Relaxed surfaces of Zr4InN2 (Cmcm)

Miller indices refer to the conventional cell with roughly a = 3.5 Å, b = 11.5 Å, c = 11.9 Å. A slab's termination, or an adsorbate's site, needn't be the most stable one. Unless it was free, the lattice is the bulk crystal's, which may come from another functional.

A (130) slab (8 In, 16 N and 32 Zr atoms), relaxed in r2SCAN:
56
Lattice="7.6848 0 0 0 11.84 0 0 0 24.3222" pbc="T T F"
In 7.489 8.88 7.123
Zr 5.301 7.045 7.865
Zr 2.627 8.88 7.921
Zr 5.301 10.715 7.865
N 3.121 6.683 8.183
N 3.121 11.077 8.183
N 6.131 0.731 8.535
N 6.131 5.189 8.535
Zr 0.769 6.035 8.581
Zr 0.769 11.725 8.581
In 1.654 2.96 8.709
Zr 6.508 2.96 8.813
Zr 3.959 1.21 8.977
Zr 3.959 4.71 8.977
In 5.265 8.88 10.036
Zr 0.416 8.88 10.193
Zr 3.008 7.11 10.412
Zr 3.008 10.65 10.412
N 0.756 6.636 10.675
N 0.756 11.124 10.675
Zr 6.163 0.004 10.915
Zr 6.163 5.916 10.915
N 3.906 0.751 11.162
N 3.906 5.169 11.162
Zr 1.712 1.231 11.472
Zr 4.315 2.96 11.507
Zr 1.712 4.689 11.472
In 7.117 2.96 11.587
In 2.954 8.88 12.735
Zr 0.673 7.151 12.85
Zr 5.755 8.88 12.815
Zr 0.673 10.609 12.85
N 6.164 6.671 13.16
N 6.164 11.089 13.16
Zr 3.907 5.924 13.407
Zr 3.907 11.836 13.407
N 1.63 0.716 13.648
N 1.63 5.204 13.648
Zr 7.062 1.19 13.91
Zr 7.062 4.73 13.91
Zr 1.97 2.96 14.13
In 4.806 2.96 14.286
Zr 6.112 7.13 15.345
Zr 6.112 10.63 15.345
Zr 3.563 8.88 15.509
In 0.732 8.88 15.613
Zr 1.616 0.115 15.741
Zr 1.616 5.805 15.741
N 3.94 6.651 15.787
N 3.94 11.109 15.787
N 6.949 0.763 16.139
N 6.949 5.157 16.139
Zr 7.443 2.96 16.401
Zr 4.769 1.125 16.457
Zr 4.769 4.795 16.457
In 2.582 2.96 17.199

A (001) slab (2 In, 4 N and 8 Zr atoms), relaxed in r2SCAN with the first 5 atoms held:
14
Lattice="3.4301 0 0 1.715 5.7082 0 0 0 25.0596" pbc="T T F"
Zr 0 0 10.46
N 3.43 4.199 11.181
Zr 1.715 2.783 11.64
In 3.43 1.254 13.42
Zr 3.43 4.682 13.42
In 1.715 4.226 7.065
Zr 1.715 0.882 7.757
Zr 3.43 3.027 9.222
N 1.715 1.547 9.781
Zr 1.715 2.824 15.193
N 3.43 4.184 15.719
Zr 3.43 0.014 16.287
N 1.715 1.459 17.103
Zr 3.43 2.812 17.538

A (110) slab (8 In, 16 N and 32 Zr atoms), relaxed in r2SCAN:
56
Lattice="5.9603 0 0 0 11.84 0 0 0 27.5493" pbc="T T F"
Zr 0.653 8.88 7.6
N 0.948 6.727 7.934
N 0.948 11.033 7.934
Zr 2.101 0.88 7.977
Zr 2.101 5.04 7.977
In 3.799 8.88 8.096
In 0.172 2.96 8.654
Zr 5.072 6.06 9.073
Zr 5.072 11.7 9.073
Zr 1.949 7.223 9.822
Zr 1.949 10.537 9.822
N 3.077 0.705 9.983
Zr 3.571 2.96 10.042
N 3.077 5.215 9.983
Zr 5.38 8.88 10.738
N 5.956 6.664 10.974
N 5.956 11.096 10.974
Zr 1.202 1.231 11.173
Zr 1.202 4.689 11.173
In 2.821 8.88 11.977
Zr 3.956 0.039 12.133
Zr 3.956 5.881 12.133
In 5.18 2.96 12.429
Zr 0.801 7.087 12.986
Zr 0.801 10.673 12.986
N 2.036 0.722 13.284
N 2.036 5.198 13.284
Zr 2.481 2.96 13.369
Zr 4.504 8.88 14.18
N 4.949 6.642 14.265
N 4.949 11.118 14.265
Zr 0.224 1.167 14.564
Zr 0.224 4.753 14.564
In 1.806 8.88 15.121
Zr 3.029 5.959 15.416
Zr 3.029 11.801 15.416
In 4.165 2.96 15.572
Zr 5.784 7.151 16.376
Zr 5.784 10.609 16.376
N 1.029 0.744 16.576
N 1.029 5.176 16.576
Zr 1.606 2.96 16.812
Zr 3.414 8.88 17.507
N 3.909 6.625 17.566
N 3.909 11.135 17.566
Zr 5.037 1.303 17.727
Zr 5.037 4.617 17.727
Zr 1.913 0.14 18.477
Zr 1.913 5.78 18.477
In 0.854 8.88 18.895
In 3.187 2.96 19.453
N 0.077 0.807 19.615
N 0.077 5.113 19.615
Zr 4.884 6.8 19.572
Zr 4.884 10.96 19.572
Zr 0.372 2.96 19.949

A (023) slab (16 In, 32 N and 64 Zr atoms), relaxed in r2SCAN:
112
Lattice="6.8601 0 0 1.715 20.8191 0 0 0 27.9851" pbc="T T F"
Zr 3.43 1.931 7.898
Zr 6.861 1.971 7.868
Zr 1.715 17.555 7.967
Zr 3.371 20.318 8.046
Zr 6.917 20.319 8.045
Zr 3.43 6.567 8.502
Zr 6.86 6.571 8.497
In 5.142 4.149 8.75
In 1.718 4.148 8.75
N 1.715 7.864 8.86
N 5.145 7.865 8.859
In 1.716 14.666 8.894
In 5.141 14.669 8.935
N 3.343 18.277 9.068
N 6.948 18.274 9.066
N 3.43 0.386 9.3
N 6.86 0.465 9.33
Zr 3.43 9.378 9.47
Zr 6.859 9.379 9.472
N 1.712 10.946 9.498
N 5.147 10.944 9.499
Zr 3.432 12.387 9.756
Zr 6.856 12.387 9.757
Zr 5.146 19.089 10.046
Zr 1.712 19.31 10.294
Zr 3.438 16.499 10.509
Zr 6.851 16.496 10.508
Zr 1.731 1.305 10.73
Zr 5.131 1.306 10.731
Zr 1.714 6.881 11.044
Zr 5.146 6.885 11.045
Zr 3.43 4.273 11.199
Zr 6.86 4.279 11.2
Zr 1.725 11.021 11.772
Zr 5.135 11.012 11.773
N 3.431 2.163 12.133
N 6.859 2.163 12.123
N 3.432 12.447 12.086
N 6.859 12.44 12.065
Zr 1.714 14.096 12.349
In 3.426 8.73 12.402
In 6.864 8.737 12.406
Zr 5.145 14.049 12.377
N 1.716 5.187 12.472
N 5.144 5.187 12.472
In 3.518 19.407 12.502
In 6.773 19.407 12.507
N 6.876 15.698 12.647
N 3.414 15.685 12.653
Zr 5.14 17.095 13.037
Zr 1.721 17.167 13.03
Zr 1.707 3.104 13.27
Zr 5.153 3.103 13.274
Zr 3.428 0.543 13.739
Zr 6.863 0.479 13.67
Zr 3.431 6.021 13.988
Zr 6.859 6.026 13.997
Zr 6.863 11.504 14.246
Zr 3.427 11.568 14.315
Zr 1.723 8.944 14.715
Zr 5.137 8.944 14.711
Zr 6.865 15.772 14.948
Zr 3.425 15.699 14.955
N 1.731 17.181 15.332
N 5.129 17.168 15.339
N 1.714 6.861 15.513
N 5.146 6.86 15.514
In 1.628 13.459 15.483
In 5.232 13.46 15.478
In 3.426 3.31 15.579
In 6.864 3.317 15.583
Zr 3.431 18.77 15.636
Zr 6.86 18.817 15.609
N 3.431 9.885 15.862
N 6.859 9.885 15.853
N 1.714 20.419 15.899
N 5.147 20.427 15.92
Zr 1.705 1.027 16.213
Zr 5.155 1.035 16.212
Zr 3.43 7.768 16.786
Zr 6.86 7.774 16.786
Zr 1.716 5.166 16.941
Zr 5.144 5.162 16.94
Zr 1.699 10.743 17.255
Zr 5.16 10.741 17.254
Zr 1.707 16.367 17.476
Zr 5.154 16.371 17.477
Zr 3.433 13.556 17.691
Zr 6.86 13.777 17.939
Zr 1.713 20.479 18.229
Zr 5.149 20.48 18.228
N 1.718 1.101 18.487
N 5.144 1.104 18.487
Zr 3.431 2.668 18.513
Zr 6.86 2.67 18.515
N 3.43 11.582 18.655
N 6.861 11.662 18.685
N 1.802 14.589 18.917
N 5.057 14.592 18.919
N 1.715 4.183 19.125
N 5.146 4.182 19.126
In 3.429 18.201 19.091
In 6.864 18.197 19.05
In 1.712 7.899 19.235
In 5.148 7.899 19.235
Zr 3.43 5.476 19.488
Zr 6.86 5.48 19.483
Zr 1.774 12.548 19.939
Zr 5.088 12.547 19.94
Zr 3.43 15.312 20.018
Zr 3.43 10.077 20.117
Zr 6.86 10.117 20.087
